Relaxed point defects in Tl2Te2Sr (R-3m)

Each is one defect in a periodic cell, named by the atoms that it adds and removes. Nearby atoms may have rearranged, and its site needn't be the most stable one. Unless it was free, the lattice is the bulk crystal's, which may come from another functional.

Sr in place of one Te atom (Sr11Te19Tl20, charge +3, atomic moments summing to 0.2 μB), loosely relaxed in r2SCAN:
50
Lattice="4.7463 5.4806 9.5842 11.8658 -4.1104 0 7.1195 6.8507 -9.5842" pbc="T T T"
Te 9.501 5.489 -7.717
Te 14.243 5.503 -7.717
Tl 7.183 4.173 -5.963
Tl 11.887 4.165 -5.969
Tl 16.64 4.157 -5.977
Tl 9.463 8.195 -5.977
Tl 9.518 2.829 -3.74
Tl 14.253 2.819 -3.664
Tl 11.765 6.826 -3.733
Tl 16.611 6.798 -3.709
Tl 7.134 6.89 -3.715
Tl 4.975 2.913 -3.65
Te 7.147 1.332 -2.041
Te 2.395 1.376 -2.036
Te 11.859 1.394 -2.003
Te 14.189 5.479 -1.99
Te 11.899 9.595 -2.029
Te 16.664 1.415 -1.911
Te 18.979 5.437 -1.867
Te 9.439 5.511 -1.891
Sr 4.755 -0.027 -0.073
Sr 14.232 0.014 -0.072
Sr 7.122 3.987 -0.096
Sr 16.49 4.17 -0.062
Sr 9.603 8.274 -0.085
Sr 9.519 0 -0.022
Sr 11.816 4.106 -0.031
Sr 14.253 8.237 -0.032
Sr 18.991 8.231 -0.023
Te 11.892 -1.374 1.861
Te 4.73 2.731 1.863
Te 9.461 2.749 1.939
Te 14.211 2.732 1.912
Te 11.882 6.856 1.909
Te 16.628 6.861 1.911
Te 21.384 6.879 1.877
Tl 7.072 1.285 3.637
Tl 11.826 1.288 3.633
Tl 19.036 5.99 3.628
Tl 16.148 1.076 3.658
Tl 9.954 5.239 3.685
Tl 14.236 5.495 3.654
Sr 7.105 6.855 4.311
Tl 14.119 -0.079 5.938
Tl 7.193 3.849 5.885
Tl 11.927 4.002 5.896
Tl 16.413 4.262 5.943
Te 9.504 2.7 7.584
Te 14.24 2.736 7.591
Sr 4.788 5.498 9.525

Sr in place of one Te atom (Sr11Te19Tl20, charge +1, atomic moments summing to 0.4 μB), relaxed in r2SCAN:
50
Lattice="4.7463 5.4806 9.5842 11.8658 -4.1104 0 7.1195 6.8507 -9.5842" pbc="T T T"
Te 9.527 5.521 -7.692
Te 14.237 5.484 -7.731
Tl 16.635 4.129 -5.99
Tl 7.185 4.183 -5.979
Tl 11.908 4.123 -5.946
Tl 9.51 8.269 -5.947
Tl 9.5 2.819 -3.719
Tl 4.947 2.906 -3.707
Tl 11.819 6.822 -3.69
Tl 16.608 6.77 -3.662
Tl 7.115 6.915 -3.687
Tl 14.297 2.784 -3.645
Te 2.402 1.368 -2.145
Te 7.153 1.395 -1.982
Te 11.839 1.382 -1.996
Te 11.909 9.568 -1.973
Te 16.682 1.389 -1.881
Te 9.435 5.528 -1.893
Te 14.193 5.558 -1.891
Te 18.873 5.371 -1.767
Sr 4.754 -0.029 -0.113
Sr 14.234 -0.006 -0.104
Sr 9.523 -0.007 -0.028
Sr 7.126 4.059 0.014
Sr 11.809 4.122 -0.043
Sr 16.473 4.138 0.036
Sr 18.997 8.212 -0.039
Sr 9.538 8.272 0.001
Sr 14.257 8.27 -0.009
Te 4.721 2.656 1.805
Te 21.457 6.94 1.836
Te 11.913 -1.377 1.853
Te 9.483 2.691 1.927
Te 14.135 2.736 1.862
Te 11.89 6.875 1.906
Te 16.591 6.896 1.895
Tl 16.118 1.047 3.617
Tl 7.073 1.291 3.616
Tl 9.896 5.236 3.641
Tl 14.217 5.491 3.624
Tl 19.067 5.943 3.553
Tl 11.888 1.291 3.663
Sr 7.05 6.838 4.054
Tl 7.163 3.878 5.864
Tl 11.929 4.065 5.914
Tl 16.42 4.236 5.893
Tl 14.147 -0.074 6.006
Te 9.507 2.702 7.586
Te 14.285 2.747 7.644
Sr 4.831 5.496 9.493

Tl in place of one Te atom (Sr10Te19Tl21, charge +1), loosely relaxed in r2SCAN:
50
Lattice="4.7463 5.4806 9.5842 11.8658 -4.1104 0 7.1195 6.8507 -9.5842" pbc="T T T"
Te 9.468 5.463 -7.637
Te 14.233 5.494 -7.632
Tl 7.136 4.128 -5.866
Tl 11.889 4.104 -5.896
Tl 16.608 4.167 -5.854
Tl 9.413 8.176 -5.88
Tl 14.249 2.579 -3.747
Tl 4.691 2.836 -3.659
Tl 16.644 6.866 -3.659
Tl 9.502 2.83 -3.588
Tl 11.73 6.847 -3.616
Tl 7.102 6.858 -3.607
Te 7.103 1.318 -1.96
Te 14.169 5.518 -2.002
Te 2.381 1.384 -1.925
Te 11.856 1.376 -1.926
Te 18.991 5.478 -1.889
Te 11.892 9.618 -1.928
Te 16.646 1.397 -1.79
Te 9.382 5.549 -1.683
Sr 16.455 4.261 -0.139
Sr 11.876 -4.061 -0.006
Sr 4.722 -0.042 0.002
Sr 9.494 -0.012 0
Sr 14.215 0.007 0.029
Sr 7.028 3.892 0.033
Sr 11.883 4.101 0.018
Sr 14.253 8.227 -0.005
Sr 18.986 8.245 0.006
Sr 9.566 8.422 0.012
Te 16.646 6.832 1.947
Te 11.847 -1.344 1.958
Te 4.658 2.633 1.996
Te 9.505 2.74 2.01
Te 14.35 2.761 1.978
Tl 7.115 6.824 2.001
Te 11.833 6.838 1.968
Te 21.402 6.972 1.989
Tl 19.137 5.43 3.489
Tl 16.724 1.176 3.582
Tl 11.923 1.351 3.695
Tl 9.595 5.364 3.661
Tl 14.271 5.507 3.741
Tl 7.088 1.303 3.762
Tl 16.699 4.11 5.827
Tl 14.309 0.053 5.871
Tl 7.091 4.136 5.916
Tl 11.854 4.093 5.925
Te 9.492 2.74 7.63
Te 14.192 2.769 7.623

Tl in place of one Te atom (Sr10Te19Tl21, charge +3), relaxed in r2SCAN:
50
Lattice="4.7463 5.4806 9.5842 11.8658 -4.1104 0 7.1195 6.8507 -9.5842" pbc="T T T"
Te 9.514 5.504 -7.742
Te 14.25 5.501 -7.717
Tl 16.643 4.134 -5.989
Tl 7.2 4.182 -5.966
Tl 11.885 4.152 -5.989
Tl 9.468 8.221 -6.015
Tl 9.536 2.821 -3.753
Tl 11.728 6.853 -3.784
Tl 14.24 2.845 -3.658
Tl 4.959 2.914 -3.713
Tl 16.636 6.819 -3.733
Tl 7.126 6.895 -3.727
Te 7.153 1.279 -2.104
Te 2.403 1.378 -2.092
Te 14.153 5.534 -2.053
Te 11.911 9.615 -2.07
Te 11.867 1.401 -2.003
Te 16.658 1.436 -1.912
Te 9.424 5.521 -1.893
Te 18.972 5.423 -1.843
Sr 7.116 3.901 -0.193
Sr 4.774 -0.019 -0.086
Sr 14.241 0.025 -0.079
Sr 16.411 4.217 -0.148
Sr 9.675 8.307 -0.147
Sr 9.51 -0.012 -0.05
Sr 11.821 4.134 -0.043
Sr 14.256 8.243 -0.041
Sr 18.994 8.217 0.003
Te 11.884 -1.371 1.83
Te 4.766 2.775 1.854
Te 9.449 2.787 1.904
Te 14.245 2.758 1.897
Te 16.615 6.816 1.908
Te 21.376 6.827 1.881
Te 11.85 6.881 1.914
Tl 7.085 1.303 3.621
Tl 11.831 1.311 3.581
Tl 14.209 5.497 3.649
Tl 19.017 5.95 3.728
Tl 16.147 1.103 3.766
Tl 9.944 5.248 3.782
Tl 7.103 6.818 4.356
Tl 14.075 -0.107 5.941
Tl 7.226 3.871 5.857
Tl 11.967 3.943 5.887
Tl 16.422 4.245 5.898
Te 9.54 2.694 7.589
Te 14.237 2.691 7.585
Sr 4.778 5.492 9.507

Tl in place of one Te atom (Sr10Te19Tl21, charge -3), relaxed in r2SCAN:
50
Lattice="4.7463 5.4806 9.5842 11.8658 -4.1104 0 7.1195 6.8507 -9.5842" pbc="T T T"
Te 9.495 5.48 -7.64
Te 14.263 5.472 -7.622
Tl 7.124 4.094 -5.887
Tl 11.866 4.102 -5.866
Tl 16.634 4.128 -5.846
Tl 9.471 8.19 -5.842
Tl 14.274 2.299 -3.937
Tl 4.54 2.72 -3.819
Tl 9.495 2.722 -3.621
Tl 11.909 6.848 -3.631
Tl 7.08 6.865 -3.594
Tl 16.621 6.857 -3.603
Te 16.611 1.337 -1.879
Te 7.118 1.384 -1.908
Te 11.884 1.373 -1.906
Te 9.485 5.471 -1.915
Te 14.233 5.476 -1.928
Te 18.963 5.47 -1.922
Te 11.869 9.589 -1.921
Te 2.39 1.382 -1.83
Sr 9.502 -0.033 -0.054
Sr 4.78 -0.014 0.024
Sr 11.861 4.134 0.013
Sr 14.254 8.224 -0.038
Sr 19.014 8.206 -0.024
Sr 23.702 8.211 0
Sr 14.255 0.034 0.07
Sr 7.115 4.107 0.094
Sr 16.629 4.108 0.058
Sr 9.47 8.236 0.057
Te 11.867 -1.37 1.945
Te 9.513 2.66 1.918
Tl 7.146 6.85 1.902
Te 11.926 6.897 1.928
Te 16.592 6.915 1.941
Te 4.724 2.672 2.001
Te 14.163 2.785 1.956
Te 21.39 6.897 1.977
Tl 16.889 1.572 3.572
Tl 18.947 5.151 3.599
Tl 9.245 5.614 3.604
Tl 7.169 1.384 3.708
Tl 11.857 1.357 3.737
Tl 14.26 5.501 3.694
Tl 14.626 0.244 5.63
Tl 11.534 4.315 5.667
Tl 16.7 4.012 5.839
Tl 7.035 4.321 5.779
Te 9.523 2.744 7.681
Te 14.262 2.722 7.651

Tl in place of one Te atom (Sr10Te19Tl21, charge +2, atomic moments summing to 0.4 μB), relaxed in r2SCAN:
50
Lattice="4.7463 5.4806 9.5842 11.8658 -4.1104 0 7.1195 6.8507 -9.5842" pbc="T T T"
Te 9.549 5.526 -7.753
Te 14.252 5.504 -7.733
Tl 7.224 4.201 -5.965
Tl 11.903 4.151 -5.975
Tl 16.654 4.154 -6.002
Tl 9.514 8.252 -6.018
Tl 9.542 2.806 -3.752
Tl 4.894 2.901 -3.761
Tl 11.75 6.857 -3.77
Tl 16.643 6.799 -3.691
Tl 7.109 6.918 -3.7
Tl 14.267 2.842 -3.648
Te 2.411 1.388 -2.212
Te 7.186 1.281 -2.104
Te 11.902 9.606 -2.055
Te 11.884 1.397 -2.019
Te 14.149 5.557 -2.014
Te 16.679 1.461 -1.874
Te 9.435 5.53 -1.902
Te 18.895 5.352 -1.713
Sr 7.128 3.904 -0.193
Sr 4.782 -0.002 -0.134
Sr 14.257 0.018 -0.104
Sr 16.355 4.205 -0.066
Sr 9.663 8.306 -0.108
Sr 9.525 0.005 -0.048
Sr 11.816 4.127 -0.041
Sr 18.985 8.209 0.015
Sr 14.275 8.261 -0.038
Te 11.906 -1.367 1.823
Te 4.788 2.747 1.804
Te 9.449 2.805 1.913
Te 14.197 2.751 1.894
Te 16.627 6.829 1.948
Te 11.876 6.9 1.902
Te 21.421 6.869 1.873
Tl 7.091 1.314 3.61
Tl 11.836 1.326 3.583
Tl 14.211 5.491 3.646
Tl 9.953 5.345 3.827
Tl 19.125 5.902 3.753
Tl 16.039 1.009 3.874
Tl 6.942 6.745 4.042
Tl 7.197 3.915 5.815
Tl 11.993 3.932 5.891
Tl 16.429 4.194 5.86
Tl 13.967 -0.138 6.022
Te 9.541 2.7 7.577
Te 14.252 2.685 7.643
Sr 4.823 5.502 9.476

Tl in place of one Sr atom (Sr18Te38Tl39, charge -1), relaxed in r2SCAN:
95
Lattice="4.7463 -10.9612 9.5842 -11.8658 -6.8507 9.5842 4.7463 -13.7015 -9.5842" pbc="T T T"
Te 2.314 -15.104 -7.613
Tl 4.751 -16.406 -5.946
Tl 2.401 -12.344 -5.945
Tl -2.359 -17.801 -3.693
Tl 2.386 -17.805 -3.686
Tl 0.002 -13.706 -3.683
Tl 4.746 -13.699 -3.685
Tl 2.382 -9.593 -3.689
Te 0.019 -19.185 -1.933
Te 4.754 -19.173 -1.94
Te -2.365 -15.064 -1.92
Te 2.38 -15.067 -1.939
Te 0.002 -10.955 -1.938
Te 2.378 -6.854 -1.934
Sr 2.382 -20.557 -0.007
Sr 7.132 -20.574 -0.002
Sr -2.392 -20.545 -0.004
Sr -4.756 -16.461 -0.006
Sr 0.002 -16.447 -0.005
Sr 4.748 -16.449 0.001
Sr -2.372 -12.332 0.002
Sr 2.37 -12.33 -0.002
Sr 0 -8.211 -0.003
Te 0.007 -21.916 1.931
Te 4.75 -21.932 1.93
Te -2.37 -17.81 1.942
Te 2.371 -17.815 1.941
Te -4.741 -13.698 1.937
Te 0.006 -13.706 1.942
Te 4.743 -13.698 1.934
Te -2.367 -9.591 1.937
Te 2.374 -9.591 1.937
Te 0.003 -5.477 1.936
Te -4.666 -21.963 1.989
Te -7.111 -17.721 1.991
Tl -4.771 -19.204 3.643
Tl -2.362 -23.299 3.684
Tl 2.369 -23.294 3.659
Tl -0.002 -19.186 3.668
Tl 4.753 -19.179 3.674
Tl -7.122 -15.065 3.683
Tl -2.374 -15.071 3.669
Tl 2.385 -15.062 3.692
Tl -4.743 -10.962 3.67
Tl 0.015 -10.96 3.692
Tl 2.376 -6.857 3.687
Tl -2.374 -6.845 3.67
Tl -4.751 -24.653 5.893
Tl 0.002 -24.668 5.912
Tl -2.386 -20.553 5.891
Tl 2.37 -20.551 5.911
Tl -4.758 -16.451 5.888
Tl 0.002 -16.442 5.911
Tl 4.749 -16.449 5.898
Tl -7.128 -12.334 5.905
Tl -2.372 -12.327 5.909
Tl 2.402 -12.31 5.938
Tl -4.745 -8.217 5.917
Tl -0.01 -8.21 5.894
Te -2.379 -26.032 7.643
Te -4.748 -21.921 7.642
Te -0.005 -21.922 7.645
Te -7.118 -17.812 7.646
Te -2.379 -17.806 7.64
Te 2.368 -17.815 7.643
Te 4.737 -13.792 7.59
Te -4.746 -13.697 7.637
Te -0.004 -13.702 7.635
Te -7.125 -9.58 7.648
Te -2.382 -9.595 7.644
Te 2.294 -9.547 7.586
Sr -2.374 -23.301 9.584
Sr -4.743 -19.183 9.582
Sr 0 -19.181 9.581
Sr -7.121 -15.062 9.58
Sr -2.374 -15.064 9.584
Sr 2.381 -15.052 9.583
Sr -4.756 -10.955 9.584
Sr 0.019 -10.964 9.577
Sr -9.505 -10.94 9.581
Te -4.751 -24.659 11.516
Te -2.375 -20.556 11.519
Te -4.753 -16.445 11.516
Te -0.009 -16.449 11.502
Te -7.126 -12.339 11.521
Te -2.39 -12.325 11.509
Tl -4.757 -21.918 13.269
Tl -7.12 -17.808 13.264
Tl -2.379 -17.805 13.264
Tl -4.754 -13.707 13.264
Tl -0.009 -13.708 13.269
Tl -4.78 -19.169 15.525
Tl -7.125 -15.1 15.523
Te -4.686 -16.405 17.187
Tl -7.118 -17.81 19.163
